Relaxed surfaces of V2O5 (C2/c)

Miller indices refer to the conventional cell with roughly a = 11.9 Å, b = 4.7 Å, c = 5.3 Å, beta = 104.4°. A slab's termination, or an adsorbate's site, needn't be the most stable one. Unless it was free, the lattice is the bulk crystal's, which may come from another functional.

A (111) slab (80 O and 32 V atoms), relaxed in r2SCAN+rVV10:
112
Lattice="9.151 0 0 1.0035 9.7498 0 0 0 26.5993" pbc="T T F"
O 5.502 1.697 7.047
O 7.343 3.774 7.074
O 2.759 8.117 7.217
O 8.947 0.229 7.425
O 4.863 5.17 7.418
O 0.875 5.8 7.67
O 2.614 1.116 7.835
O 7.501 6.337 7.857
V 6.314 2.609 8.038
O 0.514 3.142 8.013
V 8.419 4.771 8.015
O 5.473 8.301 7.961
V 3.934 9.187 8.092
V 1.893 7.02 8.288
O 2.887 3.768 8.557
O 7.884 8.821 8.638
V 1.83 2.552 8.85
V 8.49 0.197 8.926
V 4.478 4.97 8.932
V 6.836 7.596 8.902
O 7.367 1.604 8.965
O 3.141 6.277 9.126
O 5.207 3.293 9.273
O 1.015 8.075 9.326
O 7.986 4.473 9.535
O 3.629 9.024 9.662
O 0.755 0.936 9.797
O 5.813 5.864 9.789
O 3.067 1.877 10.429
O 8.066 6.883 10.43
O 1.039 3.39 10.536
O 6.022 8.306 10.55
O 3.643 4.509 11.008
O 8.724 9.421 11.009
O 5.612 1.404 11.222
V 1.806 0.359 11.325
V 4.353 2.696 11.253
V 6.905 5.295 11.303
O 1.479 6.27 11.274
V 9.414 7.585 11.296
O 6.026 3.963 11.591
O 8.066 2.191 11.742
O 1.884 8.816 11.669
O 3.959 7.032 11.774
V 7.082 0.918 12.058
V 0.48 3.424 12.087
O 8.469 4.726 12.066
V 2.995 5.749 12.079
V 5.534 8.301 12.139
O 4.357 9.586 12.122
O 1.21 1.545 12.453
O 6.279 6.418 12.463
O 3.888 2.651 12.81
O 8.918 7.537 12.85
O 1.851 4.142 12.965
O 6.901 9.016 12.962
O 8.257 0.272 13.589
O 4.157 5.147 13.586
O 6.24 1.751 13.701
O 2.119 6.637 13.741
O 8.879 2.87 14.088
O 4.797 7.743 14.098
V 0.473 0.987 14.412
O 2.654 9.452 14.429
V 3.012 3.539 14.471
O 6.69 4.562 14.485
V 5.527 5.864 14.464
V 8.077 8.371 14.492
O 2.049 2.256 14.777
O 7.092 7.097 14.809
O 4.124 0.472 14.882
O 9.133 5.325 14.96
V 8.253 3.993 15.248
V 4.201 8.929 15.225
V 5.745 1.703 15.255
O 4.529 3.019 15.277
V 1.655 6.592 15.298
O 9.546 7.884 15.329
O 2.365 4.78 15.543
O 7.438 9.618 15.542
O 9.136 0.982 16.001
O 4.968 5.898 16.015
O 7.092 2.406 16.121
O 2.941 7.411 16.122
O 9.346 3.425 16.762
O 5.252 8.352 16.754
O 2.379 0.264 16.889
O 7.173 4.816 17.016
O 4.993 1.213 17.225
O 0.801 5.995 17.278
O 2.866 3.012 17.425
V 8.322 1.692 17.649
V 1.53 4.318 17.619
O 7.791 7.685 17.586
V 6.669 9.092 17.625
V 4.178 6.736 17.701
O 7.275 0.468 17.912
O 3.12 5.52 17.994
V 4.114 2.268 18.263
V 2.073 0.102 18.459
V 6.739 4.517 18.536
O 5.493 6.147 18.538
V 8.845 6.679 18.512
O 0.534 0.987 18.59
O 7.657 2.951 18.694
O 3.393 8.172 18.715
O 5.133 3.489 18.881
O 1.144 4.118 19.133
O 6.212 9.059 19.126
O 3.249 1.171 19.334
O 7.815 5.514 19.477
O 9.657 7.592 19.504

A (001) slab (20 O and 8 V atoms), relaxed in r2SCAN+rVV10:
28
Lattice="4.6295 0 0 2.3147 5.9162 0 0 0 25.0668" pbc="T T F"
O 4.898 4.987 7.154
O 2.515 3.97 8.097
O 3.829 1.017 8.335
V 5.715 5.161 8.471
V 3.463 2.715 8.872
O 4.955 3.472 9.331
O 4.302 5.824 9.744
O 2.636 2.509 10.25
O 2.006 4.943 10.667
V 3.421 5.806 11.148
O 5.142 1.58 11.242
V 5.726 3.265 11.35
O 4.294 4.177 11.856
O 2.648 0.613 12.354
O 1.981 3.258 12.713
O 2.65 5.611 13.21
V 3.533 0.606 13.717
O 4.117 2.292 13.824
V 3.524 3.981 13.919
O 4.938 4.845 14.4
O 1.994 1.363 14.817
O 2.642 3.964 15.323
O 4.304 0.399 15.736
V 1.167 1.157 16.195
V 5.859 4.627 16.596
O 5.429 2.855 16.732
O 4.429 5.818 16.97
O 2.046 4.8 17.913

A (100) slab (40 O and 16 V atoms), relaxed in r2SCAN+rVV10:
56
Lattice="5.302 0 0 0 9.2589 0 0 0 24.9803" pbc="T T F"
O 0.007 1.783 6.818
O 2.658 2.752 6.818
O 5.301 6.41 6.817
O 2.651 7.385 6.819
O 2.063 0.437 8.041
O 4.714 4.099 8.041
O 2.062 5.066 8.034
O 4.713 8.729 8.036
V 0.364 0.918 8.075
V 3.014 3.618 8.074
V 0.362 5.548 8.074
V 3.014 8.247 8.075
O 5.142 1.79 9.552
O 2.49 2.746 9.552
O 5.142 6.42 9.552
O 2.492 7.375 9.553
O 3.413 0.227 10.734
O 0.762 4.309 10.735
O 3.413 4.857 10.734
O 0.762 8.938 10.733
V 4.681 1.172 11.148
V 2.031 3.363 11.148
V 4.682 5.802 11.148
V 2.03 7.993 11.148
O 1.253 1.958 11.891
O 3.904 2.577 11.891
O 1.254 6.588 11.891
O 3.905 7.207 11.891
O 4.921 0.263 12.906
O 2.271 4.273 12.906
O 4.922 4.892 12.907
O 2.27 8.903 12.906
V 1.493 1.048 13.65
V 4.145 3.487 13.649
V 1.494 5.678 13.649
V 4.145 8.116 13.649
O 2.761 1.994 14.064
O 0.111 2.541 14.063
O 2.762 6.623 14.063
O 0.111 7.172 14.064
O 1.033 0.43 15.245
O 3.685 4.104 15.245
O 1.034 5.06 15.244
O 3.683 8.735 15.244
V 0.511 1.302 16.724
V 3.162 3.232 16.723
V 0.509 5.932 16.722
V 3.161 7.862 16.722
O 4.114 1.784 16.763
O 1.462 2.751 16.757
O 4.111 6.413 16.755
O 1.461 7.381 16.76
O 0.874 0.44 17.98
O 3.518 4.098 17.978
O 0.867 5.068 17.978
O 3.524 8.724 17.979

A (201) slab (30 O and 12 V atoms), relaxed in r2SCAN+rVV10:
42
Lattice="4.6295 0 0 2.3147 8.8534 0 0 0 26.9601" pbc="T T F"
O 5.364 3.996 7.403
O 4.267 0.969 8.732
O 2.718 5.423 8.662
V 1.48 4.19 8.77
O 4.402 7.263 9.173
O 2.216 2.727 9.438
V 3.495 1.574 9.961
O 4.986 4.776 10.048
V 3.683 6.146 9.988
O 2.134 7.092 10.689
O 4.606 2.444 10.917
O 2.82 0.256 10.986
O 2.543 4.645 11.566
V 1.168 3.642 11.727
O 4.336 6.666 11.823
V 5.766 7.738 11.847
O 0.321 0.155 12.482
O 1.871 2.256 12.647
O 4.845 4.403 12.809
O 1.98 6.727 13.315
V 3.375 5.612 13.373
V 1.254 0.906 13.587
O 4.964 8.645 13.645
O 4.414 2.116 14.151
O 2.758 4.262 14.313
O 4.309 6.363 14.478
V 5.808 7.634 15.113
O 2.608 8.706 15.137
V 3.462 2.877 15.233
O 2.087 1.874 15.394
O 4.653 4.074 16.043
O 1.81 6.263 15.975
O 4.811 8.28 16.271
O 4.273 1.743 16.912
V 0.947 0.373 16.972
V 5.764 4.944 16.999
O 2.413 3.792 17.522
O 2.542 8.109 17.787
V 3.15 2.328 18.19
O 4.992 5.55 18.228
O 1.912 1.095 18.298
O 3.895 2.522 19.557

A (111) slab (120 O and 48 V atoms), relaxed in r2SCAN+rVV10 with the first 56 atoms held:
168
Lattice="9.151 0 0 1.0035 9.7498 0 0 0 32.914" pbc="T T F"
O 8.242 0.275 13.595
O 4.168 5.149 13.595
O 6.219 1.742 13.775
O 2.146 6.616 13.775
O 8.888 2.867 14.141
O 4.814 7.742 14.141
V 0.459 1.021 14.428
O 6.74 4.583 14.439
V 5.536 5.896 14.428
O 2.666 9.458 14.439
V 3.025 3.535 14.503
V 8.102 8.41 14.503
O 2.072 2.248 14.803
O 7.15 7.123 14.803
O 4.118 0.49 14.953
O 9.195 5.365 14.953
V 5.732 1.716 15.329
O 4.527 3.029 15.317
V 8.242 4.078 15.254
V 1.658 6.591 15.329
O 9.604 7.904 15.317
V 4.168 8.953 15.254
O 2.379 4.746 15.616
O 7.457 9.621 15.616
O 9.122 0.996 15.982
O 5.048 5.871 15.982
O 7.099 2.463 16.162
O 3.025 7.338 16.162
O 9.413 3.451 16.752
O 5.339 8.326 16.752
O 2.313 0.043 16.932
O 7.39 4.918 16.932
O 4.982 1.169 17.298
O 0.908 6.044 17.298
O 2.834 2.885 17.597
V 1.63 4.198 17.585
O 7.911 7.76 17.597
V 6.707 9.073 17.585
V 8.27 1.837 17.66
V 4.196 6.712 17.66
O 7.317 0.55 17.961
O 3.243 5.425 17.961
O 5.289 3.666 18.111
O 1.215 8.541 18.111
V 4.336 2.38 18.411
V 9.413 7.255 18.411
V 1.825 0.018 18.486
O 0.621 1.331 18.475
V 6.903 4.893 18.486
O 5.698 6.206 18.475
O 7.624 3.048 18.773
O 3.55 7.922 18.773
O 1.142 4.173 19.139
O 6.219 9.048 19.139
O 3.193 0.765 19.319
O 8.27 5.64 19.319
O 5.51 1.709 7.072
O 7.347 3.793 7.096
O 2.764 8.138 7.236
O 8.948 0.253 7.445
O 4.864 5.186 7.436
O 0.879 5.818 7.686
O 2.62 1.137 7.86
O 7.505 6.358 7.875
O 0.517 3.161 8.037
V 8.42 4.796 8.033
O 5.479 8.326 7.985
V 6.319 2.627 8.062
V 3.939 9.209 8.114
V 1.899 7.039 8.304
O 2.889 3.788 8.583
O 7.887 8.842 8.66
V 8.494 0.218 8.947
V 1.83 2.574 8.877
V 6.84 7.618 8.926
O 7.372 1.625 8.993
V 4.481 4.988 8.951
O 3.146 6.296 9.145
O 5.21 3.31 9.292
O 1.02 8.095 9.342
O 7.991 4.495 9.557
O 3.635 9.043 9.685
O 0.761 0.954 9.817
O 5.817 5.884 9.803
O 8.072 6.904 10.442
O 3.075 1.891 10.454
O 1.04 3.406 10.565
O 6.026 8.328 10.577
O 3.647 4.523 11.029
O 8.726 9.444 11.027
V 1.813 0.375 11.344
O 5.614 1.42 11.26
V 4.36 2.709 11.278
V 6.919 5.309 11.311
O 1.485 6.283 11.291
V 9.424 7.604 11.308
O 6.034 3.982 11.604
O 1.888 8.831 11.685
O 8.061 2.21 11.788
O 3.96 7.049 11.801
V 7.087 0.926 12.093
V 0.484 3.436 12.119
O 8.475 4.743 12.087
V 2.996 5.762 12.096
V 5.537 8.319 12.166
O 4.363 9.6 12.152
O 1.217 1.562 12.46
O 6.291 6.444 12.464
O 3.899 2.665 12.837
O 8.934 7.554 12.859
O 1.853 4.149 12.997
O 6.907 9.034 12.998
O 5.508 1.766 19.917
O 1.458 6.63 19.916
O 3.462 3.249 20.077
O 8.581 8.11 20.055
O 2.073 9.22 20.45
O 6.144 4.353 20.454
V 2.828 7.346 20.748
V 4.365 0.153 20.818
O 8.037 1.171 20.827
V 6.877 2.478 20.795
V 9.425 4.989 20.821
O 4.002 6.064 20.762
O 8.451 3.704 21.126
O 4.404 8.616 21.113
O 6.476 6.833 21.229
O 1.327 1.933 21.31
V 0.442 0.606 21.603
V 3.001 3.205 21.636
V 5.548 5.54 21.57
V 8.091 8.06 21.606
O 6.88 9.382 21.623
O 1.747 4.495 21.654
O 3.714 1.392 21.885
O 8.79 6.221 21.887
O 6.321 2.509 22.349
O 2.338 7.336 22.337
O 4.286 4.024 22.46
O 9.443 8.761 22.472
O 1.544 0.031 23.111
O 6.601 4.961 23.097
O 4.729 6.621 23.229
O 8.522 1.419 23.357
O 2.151 2.604 23.622
O 7.344 7.569 23.572
O 5.219 9.368 23.769
O 9.141 4.289 23.921
V 2.88 0.927 23.963
V 5.531 3.341 24.037
V 8.018 5.697 23.967
V 1.525 8.047 23.988
O 4.472 2.126 24.331
O 9.628 6.822 24.254
V 6.466 8.625 24.61
V 4.426 6.456 24.8
V 8.092 1.119 24.881
O 6.844 2.754 24.877
V 1.042 3.287 24.852
O 2.886 7.338 24.929
O 10.011 9.306 25.039
O 4.741 4.778 25.054
O 6.482 0.096 25.228
O 2.497 0.729 25.478
O 7.565 5.661 25.469
O 5.601 7.527 25.678
O 9.165 2.121 25.818
O 1.851 4.206 25.842
